Relaxed surfaces of Pb2Pa2O7 (Fd-3m)

Miller indices refer to the conventional cell with roughly a = 11.4 Å. A slab's termination, or an adsorbate's site, needn't be the most stable one. Unless it was free, the lattice is the bulk crystal's, which may come from another functional.

A (111) slab (56 O, 16 Pa and 16 Pb atoms), relaxed in r2SCAN with the first 32 atoms held:
88
Lattice="8.0837 0 0 0 14.0014 0 0 0 28.7006" pbc="T T F"
Pb 2.021 1.167 12.238
Pa 6.063 1.167 12.238
Pa 0 4.667 12.238
Pa 4.042 4.667 12.238
Pa 2.021 8.167 12.238
Pb 6.063 8.167 12.238
Pa 0 11.668 12.238
Pa 4.042 11.668 12.238
O 2.021 4.013 12.7
O 0.444 6.744 12.7
O 3.597 6.744 12.7
O 6.063 11.014 12.7
O 4.486 13.745 12.7
O 7.639 13.745 12.7
O 6.063 1.68 14.35
O 4.486 4.411 14.35
O 7.639 4.411 14.35
O 2.021 8.681 14.35
O 0.444 11.411 14.35
O 3.597 11.411 14.35
O 2.021 1.167 14.713
O 6.063 8.167 14.713
Pb 0 0 15.538
Pb 4.042 0 15.538
Pb 2.021 3.5 15.538
Pa 6.063 3.5 15.538
Pb 0 7.001 15.538
Pb 4.042 7.001 15.538
Pa 2.021 10.501 15.538
Pb 6.063 10.501 15.538
O 2.021 5.834 16.363
O 6.063 12.835 16.363
Pb 1.412 7.841 6.223
O 3.177 6.887 7.466
O 1.81 9.461 7.534
O 0.371 6.427 7.683
O 4.636 13.512 7.754
O 1.971 3.673 8.113
O 6.439 3.813 8.287
Pb 3.462 8.875 8.694
Pa 2.034 5.671 8.819
Pb 6.488 5.842 8.826
Pb 0.02 2.617 8.923
Pa 6.026 12.91 8.909
Pb 3.946 2.532 8.963
Pb 2.449 12.927 9.107
O 2.589 0.916 9.798
O 6.075 0.636 10.071
O 3.624 4.82 10.095
O 0.34 4.946 10.09
O 2.194 7.519 10.133
O 4.448 12.009 10.054
O 7.435 12.087 10.066
O 2.013 12.325 11.626
O 4.494 2.577 11.748
O 7.633 2.587 11.688
O 6.076 5.385 11.815
O 3.608 9.617 11.807
O 0.423 9.622 11.852
O 4.423 2.591 16.649
O 7.687 2.58 16.636
O 3.7 9.647 16.603
O 2.072 12.431 16.586
O 6.15 5.327 16.666
O 0.473 9.57 16.717
O 4.473 7.206 17.726
O 3.847 0.184 17.967
O 0.418 0.316 18.033
O 2.018 3.179 18.002
O 7.767 7.117 18.213
O 6.08 10.103 18.175
Pb 1.869 5.83 18.54
Pb 5.953 12.723 18.539
Pa 0.092 2.318 18.735
Pa 3.943 2.305 18.749
Pa 4.232 9.205 18.736
Pa 2.147 12.999 18.712
Pa 5.99 5.989 18.765
Pa 0.114 9.357 18.905
O 2.299 8.62 19.047
O 6.067 1.8 19.126
O 4.507 4.398 19.134
O 3.661 11.491 19.07
O 0.695 11.613 19.059
O 7.667 4.29 19.156
O 2.296 1.246 19.754
O 5.486 7.712 19.879
O 7.927 9.262 20.717

A (411) slab (112 O, 32 Pa and 32 Pb atoms), relaxed in r2SCAN with the first 62 atoms held:
176
Lattice="8.0837 0 0 0 34.2962 0 0 0 26.2783" pbc="T T F"
O 2.021 0.686 11.199
O 6.063 9.26 11.199
O 0.444 7.564 11.266
O 3.597 7.564 11.266
O 4.486 16.138 11.266
O 7.639 16.138 11.266
O 6.063 0.476 11.792
Pb 0 13.337 11.792
Pb 4.042 13.337 11.792
O 2.021 26.198 11.792
Pa 0 30.485 11.792
Pa 4.042 30.485 11.792
O 0.444 10.537 12.317
O 3.597 10.537 12.317
O 4.486 19.111 12.317
O 7.639 19.111 12.317
O 2.021 17.415 12.384
O 6.063 25.989 12.384
Pa 2.021 6.669 12.465
Pb 6.063 6.669 12.465
O 6.063 21.645 12.547
Pb 2.021 23.817 12.465
Pa 6.063 23.817 12.465
O 2.021 30.219 12.547
O 0.444 2.801 12.614
O 3.597 2.801 12.614
O 4.486 28.523 12.614
O 7.639 28.523 12.614
Pb 0 0 13.139
Pb 4.042 0 13.139
O 6.063 12.861 13.139
Pa 0 17.148 13.139
Pa 4.042 17.148 13.139
O 2.021 21.435 13.139
O 6.063 4.078 13.732
O 0.444 5.773 13.665
O 3.597 5.773 13.665
O 2.021 12.652 13.732
O 4.486 31.496 13.665
O 7.639 31.496 13.665
Pa 2.021 10.479 13.813
Pb 6.063 10.479 13.813
Pb 2.021 27.627 13.813
Pa 6.063 27.627 13.813
O 2.021 8.307 13.894
O 6.063 16.881 13.894
O 0.444 15.185 13.961
O 3.597 15.185 13.961
O 4.486 23.759 13.961
O 7.639 23.759 13.961
Pa 0 3.811 14.486
Pa 4.042 3.811 14.486
O 6.063 8.098 14.486
Pb 0 20.959 14.486
Pb 4.042 20.959 14.486
O 2.021 33.82 14.486
O 0.444 18.158 15.012
O 3.597 18.158 15.012
O 4.486 26.732 15.012
O 7.639 26.732 15.012
O 2.021 25.036 15.079
O 6.063 33.61 15.079
O 6.624 2.716 7.928
O 0.57 4.817 7.9
Pa 0.492 2.572 7.986
O 5.194 14.133 8.109
Pb 6.805 6.21 8.172
Pb 7.66 18.741 8.173
O 5.971 22.912 8.306
O 2.055 31.473 8.263
O 0.826 0.526 8.406
Pa 2.019 29.513 8.44
O 7.549 16.133 8.508
O 0.247 24.725 8.479
O 5.307 10.253 8.613
O 3.518 24.691 8.569
O 1.981 27.626 8.624
Pb 1.919 12.199 8.718
Pa 5.821 12.312 8.713
Pb 2.526 5.356 8.792
O 7.752 8.221 8.79
O 2.452 3.048 8.936
Pb 6.068 29.476 8.854
Pa 7.97 22.906 9.006
O 3.739 34.221 8.957
Pa 3.99 22.911 9.125
O 7.767 11.528 9.335
O 1.242 18.434 9.395
O 6.114 27.542 9.499
Pa 2.087 33.424 9.63
O 2.159 9.929 9.709
Pa 6.012 15.896 9.73
O 6.041 18.183 9.726
O 7.485 20.844 9.716
O 1.916 22.345 9.661
O 0.372 29.606 9.795
O 3.671 29.597 9.789
Pb 1.598 16.337 9.91
Pb 5.784 33.59 10.005
O 0.099 2.777 10.052
O 6.216 5.375 10.08
O 4.237 11.879 10.056
O 4.44 21.01 10.056
Pb 5.939 3.211 10.233
Pb 0 26.462 10.196
Pa 0.018 9.432 10.33
O 1.83 13.585 10.258
O 6.299 13.779 10.318
Pb 3.839 26.429 10.3
Pa 4.124 9.6 10.434
O 0.595 32.412 10.862
O 2.076 4.971 10.988
O 7.613 23.736 10.965
O 4.383 23.852 11.045
O 6.076 30.667 10.959
O 3.693 32.458 11.01
Pa 6.04 19.991 11.113
Pa 1.976 2.787 11.166
Pb 2.076 20.205 11.156
Pb 6.117 14.092 15.122
Pa 6.018 31.51 15.112
O 0.342 10.444 15.233
Pa 1.998 14.305 15.165
O 7.734 1.838 15.268
O 2.034 3.63 15.32
O 3.571 10.56 15.313
O 6.118 29.325 15.29
O 4.637 1.885 15.416
Pa 0.083 24.696 15.844
Pa 4.06 24.864 15.948
Pb 7.881 7.867 15.978
O 2.257 20.517 15.96
O 5.872 20.712 16.02
Pb 1.897 31.085 16.046
Pb 4.041 7.834 16.082
O 0.398 13.286 16.222
O 0.195 22.417 16.223
O 2.174 28.921 16.198
O 4.141 31.519 16.226
Pb 1.742 0.706 16.273
Pb 5.64 17.959 16.368
O 4.413 4.69 16.483
O 7.713 4.699 16.489
Pa 1.97 18.4 16.548
Pa 6.128 0.872 16.648
O 5.958 11.951 16.617
O 3.443 13.452 16.562
O 1.999 16.113 16.552
O 6.201 24.367 16.57
O 2.072 6.754 16.779
O 5.284 15.862 16.883
O 3.725 22.768 16.943
Pa 8.031 11.385 17.153
O 7.781 0.075 17.322
Pa 3.928 11.39 17.272
O 6.494 31.248 17.342
Pb 2.026 4.82 17.424
O 3.71 26.075 17.488
Pb 6.568 28.94 17.487
Pa 1.779 21.984 17.565
Pb 5.961 22.097 17.56
O 6.023 6.67 17.654
O 7.56 9.605 17.709
O 1.266 24.043 17.666
Pa 6.061 4.783 17.838
O 4.289 9.571 17.799
O 3.508 18.163 17.77
O 4.868 33.77 17.872
O 6.097 2.823 18.015
O 1.929 11.384 17.973
Pb 3.618 15.555 18.105
Pb 2.763 28.087 18.106
O 1.152 20.163 18.169
Pa 4.534 31.724 18.293
O 4.612 29.479 18.378
O 2.582 31.58 18.35

A (111) slab (28 O, 8 Pa and 8 Pb atoms), relaxed in r2SCAN with the first 22 atoms held:
44
Lattice="8.0837 0 0 -4.0418 7.0007 0 0 0 30.8129" pbc="T T F"
O 0.444 2.59 12.238
O 3.597 2.59 12.238
O 2.021 5.321 12.238
O 4.486 0.257 13.888
O 7.639 0.257 13.888
O 6.063 2.987 13.888
Pa 0 2.334 14.35
Pa 4.042 2.334 14.35
Pb -2.021 5.834 14.35
Pa 2.021 5.834 14.35
O 2.021 1.68 14.813
O 0.444 4.411 14.813
O 3.597 4.411 14.813
O -0.444 2.077 16.463
O 4.486 2.077 16.463
O 2.021 6.347 16.463
O -2.021 5.834 16.825
Pb 2.021 1.167 17.65
Pa 6.063 1.167 17.65
Pb 0 4.667 17.65
Pb 4.042 4.667 17.65
O 2.021 3.5 18.475
Pb 6.063 1.701 8.516
O 6.063 0.038 9.746
O 0.425 4.384 10.108
O 3.617 4.384 10.108
Pa 2.021 3.466 10.999
Pb 0.097 6.46 10.979
Pb 3.945 6.46 10.979
Pb 6.063 3.349 11.35
O -2.021 5.374 11.811
O 4.413 0.238 18.667
O 7.713 0.238 18.667
O 6.063 3.063 18.689
O -0.413 4.946 19.955
O 4.455 4.946 19.955
O 2.021 0.565 20.147
Pa -2.021 3.643 20.803
Pa -3.996 6.92 20.79
Pa -0.046 6.92 20.79
O 2.021 6.432 21.135
O -0.57 1.886 21.156
O 4.612 1.886 21.156
O -2.021 5.37 21.963

A (331) slab (56 O, 16 Pa and 16 Pb atoms), relaxed in r2SCAN with the first 31 atoms held:
88
Lattice="8.0837 0 0 4.0418 17.618 0 0 0 25.7676" pbc="T T F"
O 6.063 4.488 10.949
O 3.597 11.025 11.028
O 8.528 11.025 11.028
O 2.021 1.706 11.605
Pa 4.042 0.927 11.789
Pa 8.084 0.927 11.789
Pb 6.063 9.736 11.789
Pa 10.105 9.736 11.789
O 6.063 0.148 11.972
O 3.597 8.447 12.549
O 8.528 8.447 12.549
O 6.063 14.984 12.628
O 10.105 14.373 12.772
O 4.486 2.68 12.995
O 7.639 2.68 12.995
Pb 2.021 4.173 13.1
Pa 6.063 4.173 13.1
Pb 4.042 12.982 13.1
Pb 8.084 12.982 13.1
O 4.486 5.666 13.205
O 7.639 5.666 13.205
O 6.063 11.591 13.428
O 10.105 10.979 13.572
O 4.486 17.516 13.651
O 7.639 17.516 13.651
O 6.063 8.197 14.228
Pa 4.042 7.418 14.411
Pa 8.084 7.418 14.411
Pa 6.063 16.227 14.411
Pb 10.105 16.227 14.411
O 2.021 6.639 14.595
O 3.644 7.748 7.858
O 8.482 7.748 7.858
Pb 6.063 8.89 7.893
Pa 10.105 8.939 7.885
O 3.56 10.622 8.008
O 8.565 10.622 8.008
O 10.105 17.433 8.059
Pb 4.029 0.198 8.325
Pb 8.096 0.198 8.325
O 4.449 4.491 8.525
O 7.676 4.491 8.525
Pb 2.021 3.769 8.788
O 6.063 13.824 8.767
Pa 6.063 3.451 9.135
O 10.105 12.881 9.131
Pa 4.098 12.165 9.282
Pa 8.027 12.165 9.282
O 6.063 11.21 9.52
O 4.523 1.869 9.823
O 7.602 1.869 9.823
O 6.063 8.108 9.815
O 2.021 8.531 9.973
O 2.021 5.377 10.06
Pb 4.032 6.608 10.087
Pb 8.094 6.608 10.087
O 4.549 16.769 10.363
O 7.577 16.769 10.363
Pa 6.063 15.09 10.482
O 4.282 13.815 10.666
O 7.843 13.815 10.666
Pb 10.105 15.1 10.756
O 4.29 14.805 14.981
O 7.836 14.805 14.981
O 2.021 3.575 15.136
O 6.063 3.675 15.151
O 3.579 9.22 15.545
O 8.547 9.22 15.545
Pb 6.063 10.582 15.454
O 3.805 12.195 15.472
O 8.32 12.195 15.472
O 6.063 0.638 15.697
Pb 4.158 1.809 15.834
Pb 7.968 1.809 15.834
Pa 10.105 10.734 15.771
O 6.063 17.496 15.867
O 4.545 6.23 16.141
O 7.58 6.23 16.141
Pb 2.021 4.986 16.734
Pa 4.2 13.746 16.765
Pa 7.925 13.746 16.765
O 10.105 14.418 16.819
Pa 6.063 4.865 16.988
O 6.063 12.501 16.97
O 6.063 14.908 17.049
O 4.479 3.69 17.444
O 7.647 3.69 17.444
O 10.105 11.702 17.492

A (100) slab (28 O, 8 Pa and 8 Pb atoms), relaxed in r2SCAN with the first 15 atoms held:
44
Lattice="8.0837 0 0 0 8.0837 0 0 0 26.9321" pbc="T T F"
Pb 2.021 2.021 12.037
Pa 6.063 2.021 12.037
Pb 2.021 6.063 12.037
Pa 6.063 6.063 12.037
O 6.063 4.042 12.838
O 4.486 1.577 13.466
O 7.639 1.577 13.466
O 2.021 4.042 13.466
O 4.486 6.507 13.466
O 7.639 6.507 13.466
O 2.021 0 14.094
Pa 0 0 14.895
Pa 4.042 0 14.895
Pb 0 4.042 14.895
Pb 4.042 4.042 14.895
O 0 5.112 7.504
O 4.874 5.896 8.12
Pb 6.903 6.837 8.253
O 6.054 3.237 8.364
Pa 8.082 3.733 8.944
O 2.184 3.796 9.088
Pa 4.337 4.203 9.157
Pb 4.058 0.286 9.48
O 7.118 5.402 10.099
O 4.461 2.541 10.581
O 7.782 2.556 10.616
O 4.287 5.473 10.85
O 2.476 8.049 10.752
O 5.864 8.075 11.099
O 6.095 0.001 15.534
O 0.356 1.867 16.021
O 0.353 6.216 16.021
O 3.695 1.615 16.236
O 3.696 6.469 16.238
O 2.248 4.043 16.289
O 5.455 4.043 16.908
Pa 1.82 2.224 17.62
Pa 1.819 5.86 17.619
O 1.56 8.082 17.701
Pb 5.356 2.119 17.9
Pb 5.354 5.966 17.901
O 0.849 4.04 18.388
O 3.377 2.4 18.85
O 3.375 5.683 18.849
